Relaxed point defects in ScYMg6 (P-43m)

Each is one defect in a periodic cell, named by the atoms that it adds and removes. Nearby atoms may have rearranged, and its site needn't be the most stable one. Unless it was free, the lattice is the bulk crystal's, which may come from another functional.

One interstitial H atom (HMg24Sc4Y4), relaxed in r2SCAN with the lattice free:
33
Lattice="9.215 0 0 0 9.215 0 0 0 9.215" pbc="T T T"
Sc 1.131 1.129 1.127
Mg 5.78 1.074 1.072
Mg 3.444 3.442 1.084
Mg 8.135 3.429 1.072
Mg 1.075 5.778 1.072
Mg 5.767 5.765 1.084
Mg 3.431 8.134 1.072
Sc 8.08 8.078 1.127
Mg 3.444 1.086 3.441
Mg 8.135 1.074 3.427
Mg 1.087 3.442 3.441
Y 5.843 3.366 3.364
Y 3.367 5.842 3.364
Mg 8.123 5.765 3.441
Mg 1.075 8.134 3.427
Mg 5.767 8.122 3.441
H 4.605 4.604 4.602
Mg 1.075 1.074 5.777
Mg 5.767 1.086 5.763
Y 3.367 3.366 5.84
Mg 8.123 3.442 5.763
Mg 1.087 5.765 5.763
Y 5.843 5.842 5.84
Mg 3.444 8.122 5.763
Mg 8.135 8.134 5.777
Mg 3.431 1.074 8.132
Sc 8.08 1.129 8.076
Mg 1.075 3.429 8.132
Mg 5.767 3.442 8.12
Mg 3.444 5.765 8.12
Mg 8.135 5.778 8.132
Sc 1.131 8.078 8.076
Mg 5.78 8.134 8.132
